Relaxed structures: amorphous SiO2/HfO2 with an oxide layer of 75% Th and 25% Ta

Each slab has the added oxide between SiO2 below and HfO2 above. Learned potentials melted, quenched and relaxed it. DFT then relaxed only its middle, for up to 12 steps.

A slab (Hf24O113Si24Ta2Th6), relaxed in r2SCAN:
169
Lattice="10.5 0 0 0 10.5 0 0 0 30" pbc="T T F"
O 8.124 0.929 5.3
O 7.974 6.078 5.444
O 9.106 3.44 5.501
O 7.489 8.835 5.517
O 5.513 0.102 5.613
O 0.269 1.223 5.572
Si 9.298 1.867 5.938
Si 7.098 10.354 5.962
O 2.879 0.58 6.112
O 4.642 2.486 6.205
Si 8.251 4.642 6.223
O 5.643 7.14 6.237
Si 7.268 7.373 6.198
O 6.774 4.021 6.423
O 1.047 9.253 6.377
Si 1.318 0.357 6.493
Si 4.408 0.924 6.497
O 4.247 4.987 6.46
O 2.831 7.26 6.556
Si 5.257 3.793 6.891
Si 4.265 6.544 6.88
Si 1.547 7.996 7.283
O 7.22 0.104 7.574
O 9.171 1.807 7.558
O 9.016 5.047 7.612
O 0.276 7.023 7.566
O 8.074 7.434 7.631
O 1.049 0.831 8.03
O 4.71 0.629 8.087
Si 9.333 6.546 8.186
O 5.75 8.758 8.39
O 5.366 3.629 8.504
O 4.401 6.579 8.502
Si 6.03 10.327 8.627
Si 10.263 1.562 8.711
O 2.059 8.61 8.691
O 2.837 3.448 9.064
Si 4.893 7.881 9.376
O 0.279 2.907 9.483
O 9.834 0.425 9.79
Si 4.369 3.519 9.757
O 9.287 6.581 9.82
O 6.448 0.274 10.085
O 3.969 9.037 10.121
Si 1.654 3.328 10.169
Si 2.459 8.472 10.269
O 4.701 2.194 10.609
O 5.503 7.075 10.593
O 4.317 4.752 10.786
O 2.828 6.991 10.963
O 1.317 9.324 11.002
Si 10.308 9.977 11.028
Si 6.1 1.494 11.101
O 9.261 8.771 11.207
O 7.281 2.526 11.334
Si 4.295 6.261 11.329
Si 9 7.161 11.357
O 1.884 3.562 11.662
O 7.532 6.922 11.988
O 10.325 0.503 12.265
O 10.056 6.52 12.403
O 5.928 0.782 12.548
O 4.872 6.316 12.831
Si 6.32 7.157 13.088
O 5.918 8.726 13.085
O 9.275 4.157 13.328
Th 7.833 2.494 13.588
Si 5.389 10.163 13.615
Si 10.06 5.508 13.707
O 3.776 10.229 13.69
Si 0.306 0.71 13.797
O 1.527 1.756 13.944
O 5.66 3.239 14.145
O 1.118 5.281 14.185
Th 2.771 3.663 14.324
O 6.818 6.623 14.485
O 9.454 1.017 14.611
O 0.972 9.906 14.559
O 6.051 0.127 15.007
O 9.443 6.173 15.1
Ta 2.699 0.156 15.29
O 3.533 1.853 15.611
O 7.733 3.052 15.695
O 4.229 4.625 15.939
Ta 5.956 3.54 16.013
O 8.018 8.872 16.135
Hf 7.732 6.891 16.25
O 1.742 3.808 16.297
O 3.525 9.372 16.348
Th 9.926 10.178 16.714
Th 0.678 5.874 16.752
O 1.623 0.692 16.86
O 6.556 5.169 16.86
O 2.837 6.736 16.91
O 0.64 8.175 16.989
O 5.888 7.589 17.111
Th 5.992 9.825 17.13
O 5.407 2.317 17.343
Hf 4.665 6.006 17.461
O 9.506 1.601 17.612
O 9.101 6.579 17.786
Th 2.69 2.512 17.919
Hf 2.567 8.329 18.229
O 0.581 4.261 18.687
O 8.494 9.345 18.693
O 4.177 9.572 18.748
O 6.763 0.693 18.75
O 4.555 4.37 18.8
O 0.872 9.469 18.988
Hf 9.736 2.69 19.191
O 7.839 3.599 19.182
O 1.189 6.87 19.223
O 3.843 6.917 19.219
Hf 9.845 7.939 19.233
Hf 5.976 2.56 19.418
O 1.208 1.806 19.549
O 4.055 1.748 19.62
O 6.358 6.327 20.012
Hf 7.769 10.41 20.432
O 9.382 1.206 20.497
Hf 7.825 5.182 20.517
Hf 0.794 5.277 20.469
Hf 4.528 5.501 20.508
O 9.446 6.457 20.531
Hf 4.528 10.479 20.535
Hf 0.76 0.145 20.579
O 2.637 4.569 20.91
O 6.234 1.325 20.975
O 6.024 4.024 21.027
O 9.747 3.977 20.999
O 9.663 9.209 20.998
O 6.137 9.25 20.985
O 2.628 9.72 21.01
O 4.377 0.013 22.648
O 0.877 0.006 22.652
O 7.877 0.014 22.65
O 0.881 5.256 22.655
O 4.378 5.265 22.653
O 7.877 5.266 22.655
O 0.879 2.731 22.846
O 4.378 2.739 22.849
O 7.881 2.74 22.843
O 0.878 7.98 22.837
O 7.877 7.987 22.849
O 4.379 7.987 22.85
Hf 2.628 3.852 23.138
Hf 6.129 3.856 23.134
Hf 9.632 3.854 23.137
Hf 2.627 9.101 23.13
Hf 6.128 9.104 23.136
Hf 9.629 9.103 23.131
Hf 0.877 1.263 24.237
Hf 4.377 1.266 24.234
Hf 7.878 1.27 24.233
Hf 0.878 6.518 24.235
Hf 4.377 6.516 24.239
Hf 7.878 6.519 24.24
O 2.631 5.223 24.609
O 6.126 5.225 24.608
O 9.628 5.225 24.608
O 2.627 10.471 24.602
O 6.125 10.476 24.605
O 9.627 10.473 24.604
O 2.626 2.413 24.666
O 6.13 2.416 24.658
O 9.628 2.415 24.663
O 2.623 7.665 24.661
O 6.128 7.667 24.667
O 9.632 7.668 24.66

A slab (Hf24O113Si24Ta2Th6), relaxed in r2SCAN:
169
Lattice="10.5 0 0 0 10.5 0 0 0 29" pbc="T T F"
O 7.371 4.934 5.039
O 4.651 5.591 5.011
O 2.756 3.813 5.247
O 6.246 7.569 5.226
O 1.428 1.684 5.286
O 9.384 2.866 5.281
Si 6.162 5.963 5.528
O 9.777 0.232 5.551
O 4.251 1.66 5.713
Si 3.29 5.213 5.83
O 2.093 6.323 5.842
Si 10.389 1.69 5.854
Si 2.782 2.344 5.935
O 6.855 2.518 5.891
Si 8.045 3.649 5.867
O 6.211 10.37 5.852
O 8.3 8.687 5.999
O 0.492 8.458 6.189
Si 6.706 8.83 6.172
Si 5.757 1.38 6.326
Si 9.676 9.382 6.434
Si 1.117 7.121 6.88
O 6.214 5.723 7.133
O 8.59 4.231 7.307
O 3.717 4.89 7.36
O 10.267 6.33 7.366
O 10.495 1.789 7.486
O 2.528 2.356 7.554
O 6.161 8.542 7.668
O 5.701 1.542 7.939
O 9.468 9.701 8.005
Si 9.78 4.975 8.133
O 0.676 4.146 8.171
Si 5.046 5.304 8.165
O 2.06 7.514 8.152
Si 1.121 2.605 8.328
O 5.458 3.992 9.046
Si 5.236 8.251 8.957
O 4.88 6.65 9.082
O 3.812 9.062 9.076
Si 5.792 2.411 9.288
Si 2.345 8.445 9.461
Si 9.96 9.625 9.513
O 9.279 5.383 9.614
O 1.098 9.499 9.604
O 7.305 2.193 9.764
O 1.532 2.31 9.866
O 9.283 8.283 10.135
O 6.121 8.776 10.198
O 9.245 0.326 10.284
O 4.839 1.746 10.438
O 9.638 2.771 10.421
Si 8.48 1.685 10.726
O 2.524 7.704 10.925
Si 0.619 2.868 11.084
Si 9.611 5.109 11.176
O 0.619 4.492 11.377
Si 9.06 8.056 11.698
Si 6.045 8.8 11.805
O 8.456 4.369 12.005
O 9.57 6.553 12.015
O 7.965 1.535 12.229
O 7.481 8.048 12.237
Ta 4.469 1.375 12.268
Si 3.266 7.395 12.348
O 4.856 7.793 12.287
O 0.777 2.052 12.425
O 5.874 10.287 12.399
O 3.551 3.102 12.505
O 9.912 9.164 12.492
O 3.194 0.161 12.717
O 5.546 4.846 12.711
O 3.101 5.81 12.761
Si 4.052 4.515 13.169
Th 7.446 5.542 13.54
O 2.653 8.108 13.681
O 5.433 1.887 13.841
Hf 7.415 1.235 14.111
Si 9.895 9.431 14.1
O 8.491 10.129 14.465
Th 0.575 2.423 14.583
O 8.745 2.607 14.618
O 0.62 10.401 14.575
O 10.138 7.925 14.685
Hf 2.699 9.968 14.669
O 3.877 4.424 14.806
O 2.661 1.527 15.05
O 9.26 5.284 15.15
O 7.327 7.158 15.302
O 6.633 4.639 15.439
O 1.351 4.302 15.74
Th 2.335 6.341 15.717
O 4.357 10.141 15.827
Th 4.486 2.427 16.015
O 6.698 1.84 16.085
Ta 9.206 6.95 16.097
O 2.16 8.696 16.256
O 4.354 7.146 16.404
Th 8.203 3.469 16.747
Hf 6.172 6.293 16.745
O 10.402 2.374 16.753
O 8.891 8.751 16.836
O 0.319 6.86 17.204
Hf 4.294 9.046 17.515
O 8.149 6.073 17.577
Hf 1.161 3.669 17.742
O 2.913 2.545 17.774
O 5.842 4.521 17.779
O 2.485 5.311 17.848
O 6.165 7.896 18.067
Th 0.744 9.126 18.08
O 5.965 10.338 18.083
O 2.717 10.434 18.131
O 9.466 0.177 18.22
O 9.8 4.301 18.338
Hf 7.814 9.136 18.423
O 2.875 7.945 18.82
O 7.427 2.501 19.198
O 9.258 7.987 19.314
Hf 2.81 1.358 19.521
O 0.957 2.452 19.491
Hf 9.396 5.979 19.452
O 4.715 2.484 19.633
Hf 2.709 6.192 19.634
Hf 6.066 0.953 19.712
Hf 9.764 1.358 19.724
Hf 6.016 4.079 19.65
O 0.841 5.562 20.103
O 0.776 10.494 20.118
O 4.298 0.016 20.216
O 7.747 5.11 20.182
O 4.36 5.196 20.168
O 7.831 10.43 20.157
O 2.58 1.225 21.821
O 6.075 1.223 21.815
O 9.583 1.226 21.813
O 2.58 6.473 21.817
O 6.078 6.474 21.817
O 9.581 6.477 21.814
O 2.579 3.951 22.011
O 6.075 3.953 22.006
O 9.577 3.954 22.007
O 2.581 9.2 22.009
O 6.077 9.202 22.013
O 9.58 9.206 22.009
Hf 0.827 5.071 22.3
Hf 4.327 5.072 22.302
Hf 7.827 5.071 22.3
Hf 0.831 10.322 22.302
Hf 4.328 10.321 22.306
Hf 7.828 10.32 22.3
Hf 2.578 2.487 23.402
Hf 6.076 2.486 23.396
Hf 9.578 2.485 23.395
Hf 2.578 7.736 23.4
Hf 6.078 7.735 23.401
Hf 9.579 7.738 23.397
O 0.828 1.197 23.772
O 4.329 1.197 23.775
O 7.829 1.196 23.766
O 0.826 3.637 23.826
O 4.328 3.639 23.828
O 7.825 3.636 23.822
O 0.829 6.448 23.769
O 4.328 6.446 23.772
O 7.83 6.447 23.769
O 0.829 8.889 23.826
O 4.327 8.888 23.833
O 7.829 8.887 23.826

A slab (Hf24O113Si24Ta2Th6), relaxed in r2SCAN:
169
Lattice="10.5 0 0 0 10.5 0 0 0 30" pbc="T T F"
O 0.847 8.879 5.233
O 0.932 1.259 5.448
O 0.265 6.257 5.559
O 2.784 7.264 5.575
Si 1.23 7.497 6.003
Si 0.783 10.255 6.084
O 1.045 3.868 6.153
O 8.918 4.305 6.222
O 5.348 8.243 6.185
O 4.71 5.647 6.313
Si 4.135 7.156 6.432
Si 10.377 4.962 6.466
Si 1.398 2.364 6.577
O 9.794 10.191 6.68
O 8.168 1.87 6.803
O 2.973 2.084 6.879
O 4.761 0.127 6.969
O 6.418 3.913 7
O 2.071 10.156 7.102
Si 7.937 3.423 7.177
O 7.31 9.97 7.185
Si 5.804 9.42 7.253
Si 8.584 0.428 7.427
Si 3.33 0.616 7.508
Si 5.347 4.935 7.628
O 1.03 7.616 7.632
O 0.608 2.029 7.958
O 10.328 5.417 8.029
O 3.703 7.353 7.991
O 4.253 4.157 8.537
O 5.888 6.121 8.65
O 8.192 3.64 8.75
Si 0.256 6.779 8.797
O 5.713 8.797 8.757
O 9.165 0.664 8.949
Si 4.938 7.411 9.047
O 3.46 0.611 9.116
Si 10.425 1.632 9.371
O 9.565 7.612 9.448
O 1.444 6.4 9.887
Si 4.006 3.597 10.083
O 0.966 0.753 10.213
O 10.085 3.006 10.232
Si 8.705 3.891 10.233
Si 2.571 0.965 10.441
O 2.788 2.587 10.398
O 4.08 7.32 10.413
O 5.377 2.897 10.602
O 8.714 5.502 10.709
Si 2.793 6.361 10.803
Si 8.788 7.308 10.838
O 7.546 8.345 10.839
O 3.474 4.884 10.951
O 6.804 0.635 11.116
O 7.808 3.183 11.384
Si 6.504 2.184 11.553
O 2.94 0.087 11.722
Si 6.863 9.583 11.757
O 5.361 9.107 12.002
O 9.617 7.387 12.206
O 2.467 6.836 12.297
Th 3.487 8.847 13.045
O 6.157 2.322 13.123
O 7.79 9.71 13.076
Th 9.183 5.45 13.321
O 3.602 2.63 13.407
O 7.165 6.412 13.509
O 0.514 4.039 13.845
Th 2.802 4.618 14.043
Si 4.886 1.939 14.076
O 5.078 0.341 14.339
O 4.824 5.437 14.335
O 5.245 8.038 14.506
Si 5.985 6.526 14.603
O 8.467 3.828 14.741
O 0.655 9.586 14.681
O 2.58 6.909 14.819
Th 8.918 9.304 14.839
O 9.139 0.937 15.238
O 1.441 1.633 15.165
Hf 10.171 2.623 15.166
O 9.301 6.364 15.352
O 3.086 9.871 15.45
Si 1.617 0.054 15.557
O 4.848 2.636 15.592
Hf 5.186 9.58 15.933
O 6.667 6.224 16.093
O 7.055 8.949 16.261
O 2.451 4.819 16.409
Hf 8.359 4.954 16.408
Ta 2.847 6.764 16.638
O 10.094 3.783 16.822
Si 5.631 2.427 16.977
O 4.448 7.77 16.958
O 5.948 0.832 17.123
O 6.795 3.559 17.061
O 1.242 0.155 17.154
O 1.47 7.809 17.24
Th 6.608 7.506 18.225
O 8.041 5.464 18.437
O 4.923 2.719 18.491
Th 1.281 4.006 18.521
O 2.717 6.067 18.656
O 7.827 9.455 18.737
O 10.327 1.987 18.791
O 5.221 9.351 18.799
O 5.374 5.664 18.868
O 0.13 5.909 18.905
O 10.414 9.218 18.943
Ta 0.985 0.411 18.977
O 7.52 2.19 19.097
Hf 6.595 0.396 19.189
Hf 6.641 4.066 19.152
O 2.394 1.754 19.305
Hf 1.311 7.622 19.279
O 2.349 9.601 19.554
O 8.031 7.391 20.244
O 2.821 4.103 20.33
Hf 3.98 5.809 20.328
Hf 9.103 2.237 20.422
Hf 3.944 2.447 20.361
Hf 9.219 5.74 20.352
Hf 4.074 9.092 20.438
Hf 9.032 9.169 20.407
O 8.016 4.095 20.642
O 5.044 0.577 20.728
O 0.019 3.917 20.715
O 2.794 7.453 20.691
O 7.951 0.415 20.779
O 0.066 0.493 20.84
O 5.326 3.95 20.829
O 5.298 7.496 20.818
O -0.001 7.512 20.905
O 4.123 2.253 22.497
O 9.37 2.251 22.494
O 4.118 5.745 22.5
O 9.368 5.745 22.501
O 4.122 9.244 22.501
O 9.37 9.242 22.499
O 1.396 2.247 22.694
O 6.647 2.246 22.689
O 1.394 5.746 22.703
O 6.645 5.745 22.697
O 1.396 9.244 22.697
O 6.646 9.245 22.694
Hf 0.284 0.496 22.981
Hf 5.534 0.496 22.983
Hf 0.281 3.996 22.986
Hf 5.53 3.995 22.982
Hf 0.281 7.495 22.99
Hf 5.531 7.493 22.984
Hf 2.868 2.247 24.081
Hf 8.118 2.247 24.078
Hf 2.867 5.744 24.086
Hf 8.116 5.744 24.084
Hf 2.867 9.244 24.085
Hf 8.116 9.244 24.082
O 9.41 0.498 24.448
O 1.721 0.497 24.508
O 4.161 0.498 24.453
O 6.971 0.497 24.507
O 1.718 3.994 24.513
O 4.159 3.995 24.456
O 6.968 3.994 24.507
O 9.41 3.994 24.458
O 1.718 7.498 24.517
O 4.158 7.495 24.454
O 6.968 7.496 24.51
O 9.408 7.495 24.46
